Relaxed structures: P-6m2 NbN(10-10) on Pnma Nb2C(011)

8 cells of NbN(10-10) on 1 of Nb2C(011), with [1-210] along [01-1]; the film is strained by −0.9% and −4.7% in the plane and +1.5% along its normal. The learned potential PET-MAD placed the film on the substrate, for up to three pairs of terminations. DFT then relaxed up to 6 Å on each side of the interface, with the rest of the substrate held and the rest of the film rigid, and the same atoms of each slab alone.

The interface (20 C, 40 N and 80 Nb atoms), relaxed in r2SCAN+rVV10:
140
Lattice="5.8461 0 0 0 10.9507 0 0 0 38.4" pbc="T T F"
Nb 1.001 7.759 6.777
Nb 3.924 8.674 6.787
C 4.963 6.779 7.072
C 2.042 9.648 7.069
Nb 2.975 0.429 7.848
Nb 0.053 5.047 7.848
Nb 3.09 5.984 7.805
Nb 0.167 10.441 7.802
C 1.152 1.384 8.315
C 4.077 4.091 8.314
Nb 5.096 2.235 8.96
Nb 2.173 3.241 8.961
Nb 5.153 7.744 9.157
Nb 2.226 8.677 9.156
C 3.253 6.803 9.755
C 0.329 9.624 9.755
Nb 1.347 5.962 10.334
Nb 4.269 10.463 10.332
Nb 1.344 0.493 10.392
Nb 4.267 4.978 10.392
C 5.284 1.365 10.957
C 2.362 4.107 10.957
Nb 3.391 2.228 11.594
Nb 0.469 3.245 11.596
Nb 3.496 7.718 11.704
Nb 0.57 8.706 11.702
C 1.605 6.836 12.332
C 4.528 9.59 12.332
Nb 5.524 0.504 12.952
Nb 2.601 4.972 12.952
Nb 5.554 5.979 12.97
Nb 2.631 10.447 12.97
C 3.627 1.361 13.589
C 0.704 4.114 13.589
Nb 1.732 2.207 14.167
Nb 4.658 3.264 14.166
Nb 1.839 7.707 14.326
Nb 4.762 8.713 14.324
C 5.78 6.852 14.975
C 2.862 9.564 14.975
Nb 3.861 0.467 15.607
Nb 0.937 5 15.608
Nb 3.878 5.988 15.577
Nb 0.962 10.422 15.569
C 4.906 4.168 16.149
C 1.979 1.282 16.153
Nb 0.073 2.188 16.601
Nb 2.975 3.269 16.585
Nb 0.117 7.712 16.991
Nb 3.038 8.682 16.991
C 4.047 6.888 17.62
C 1.11 9.511 17.607
Nb 2.096 0.353 18.294
Nb 5.011 5.058 18.278
Nb 5.113 10.402 18.348
Nb 2.189 6.011 18.391
C 0.292 1.352 18.598
C 3.217 4.075 18.575
Nb 4.27 2.228 18.864
Nb 1.36 3.245 18.918
N 1.712 5.279 20.46
N 4.689 5.327 20.538
N 1.783 7.964 20.518
N 4.674 10.724 20.488
N 1.774 10.759 20.487
N 4.697 8.05 20.605
N 1.696 2.575 20.808
N 4.604 2.553 20.81
Nb 0.293 6.678 21.245
Nb 3.22 9.365 21.222
Nb 0.266 1.158 21.286
Nb 3.168 3.949 21.334
Nb 3.233 6.671 21.285
Nb 0.313 9.368 21.264
Nb 3.15 1.156 21.363
Nb 0.205 3.941 21.395
N 0.283 5.307 23.043
N 3.196 5.296 23.026
N 0.292 8.028 23.013
N 3.208 8.027 23.014
N 3.207 10.745 23.023
N 0.28 10.755 23.003
N 0.259 2.544 23.077
N 3.183 2.552 23.077
Nb 1.731 1.174 23.914
Nb 4.658 1.173 23.913
Nb 1.733 3.922 23.924
Nb 4.654 3.923 23.928
Nb 1.745 6.664 23.898
Nb 4.668 6.663 23.899
Nb 1.746 9.391 23.89
Nb 4.669 9.389 23.888
N 1.74 2.55 25.631
N 4.663 2.55 25.631
N 1.74 5.287 25.631
N 4.663 5.287 25.631
N 1.74 8.025 25.631
N 4.663 8.025 25.631
N 1.74 10.763 25.631
N 4.663 10.763 25.631
Nb 0.275 1.181 26.502
Nb 3.199 1.181 26.502
Nb 0.275 3.919 26.502
Nb 3.199 3.919 26.502
Nb 0.275 6.657 26.502
Nb 3.199 6.657 26.502
Nb 0.275 9.394 26.502
Nb 3.199 9.394 26.502
N 0.275 2.551 28.227
N 3.198 2.551 28.227
N 0.275 5.288 28.227
N 3.198 5.288 28.227
N 0.275 8.026 28.227
N 3.198 8.026 28.227
N 0.275 10.764 28.227
N 3.198 10.764 28.227
Nb 1.736 1.182 29.099
Nb 4.659 1.182 29.099
Nb 1.736 3.92 29.099
Nb 4.659 3.92 29.099
Nb 1.736 6.657 29.099
Nb 4.659 6.657 29.099
Nb 1.736 9.395 29.099
Nb 4.659 9.395 29.099
N 1.737 2.55 30.799
N 4.66 2.55 30.799
N 1.737 5.288 30.799
N 4.66 5.288 30.799
N 1.737 8.026 30.799
N 4.66 8.026 30.799
N 1.737 10.763 30.799
N 4.66 10.763 30.799
Nb 0.276 1.185 31.684
Nb 3.199 1.185 31.684
Nb 0.276 3.923 31.684
Nb 3.199 3.923 31.684
Nb 0.276 6.66 31.684
Nb 3.199 6.66 31.684
Nb 0.276 9.398 31.684
Nb 3.199 9.398 31.684

The strained slab of P-6m2 NbN(10-10) alone (40 N and 40 Nb atoms), relaxed in r2SCAN+rVV10:
80
Lattice="5.8461 0 0 0 10.9507 0 0 0 25.6" pbc="T T F"
N 1.791 2.526 7.267
N 4.714 2.526 7.267
N 1.791 5.263 7.267
N 4.714 5.264 7.267
N 1.791 8.001 7.267
N 4.714 8.001 7.267
N 1.791 10.739 7.267
N 4.714 10.739 7.267
Nb 0.33 1.157 7.901
Nb 3.253 1.157 7.901
Nb 0.33 3.895 7.901
Nb 3.253 3.895 7.901
Nb 0.33 6.633 7.901
Nb 3.252 6.633 7.9
Nb 0.33 9.37 7.9
Nb 3.253 9.37 7.901
N 0.33 2.526 9.663
N 3.253 2.526 9.663
N 0.33 5.264 9.663
N 3.253 5.264 9.663
N 0.33 8.001 9.663
N 3.253 8.001 9.663
N 0.33 10.739 9.663
N 3.253 10.739 9.663
Nb 1.792 1.157 10.536
Nb 4.715 1.157 10.536
Nb 1.792 3.895 10.536
Nb 4.715 3.895 10.536
Nb 1.792 6.633 10.536
Nb 4.715 6.633 10.536
Nb 1.792 9.37 10.536
Nb 4.715 9.37 10.536
N 1.793 2.526 12.27
N 4.716 2.526 12.27
N 1.793 5.264 12.27
N 4.716 5.264 12.27
N 1.793 8.001 12.27
N 4.716 8.001 12.27
N 1.793 10.739 12.27
N 4.716 10.739 12.27
Nb 0.328 1.157 13.142
Nb 3.251 1.157 13.142
Nb 0.328 3.895 13.142
Nb 3.251 3.895 13.142
Nb 0.328 6.633 13.142
Nb 3.251 6.633 13.142
Nb 0.328 9.37 13.142
Nb 3.251 9.37 13.142
N 0.328 2.527 14.867
N 3.251 2.527 14.867
N 0.328 5.264 14.867
N 3.251 5.264 14.867
N 0.328 8.002 14.867
N 3.251 8.002 14.867
N 0.328 10.74 14.867
N 3.251 10.74 14.867
Nb 1.789 1.158 15.738
Nb 4.712 1.158 15.738
Nb 1.789 3.896 15.738
Nb 4.712 3.896 15.738
Nb 1.789 6.634 15.738
Nb 4.712 6.634 15.738
Nb 1.789 9.371 15.738
Nb 4.712 9.371 15.738
N 1.79 2.526 17.438
N 4.713 2.526 17.438
N 1.79 5.264 17.438
N 4.713 5.264 17.438
N 1.79 8.002 17.438
N 4.713 8.002 17.438
N 1.79 10.739 17.438
N 4.713 10.739 17.438
Nb 0.329 1.161 18.323
Nb 3.252 1.161 18.323
Nb 0.329 3.899 18.323
Nb 3.252 3.899 18.323
Nb 0.329 6.636 18.323
Nb 3.252 6.636 18.323
Nb 0.329 9.374 18.323
Nb 3.252 9.374 18.323
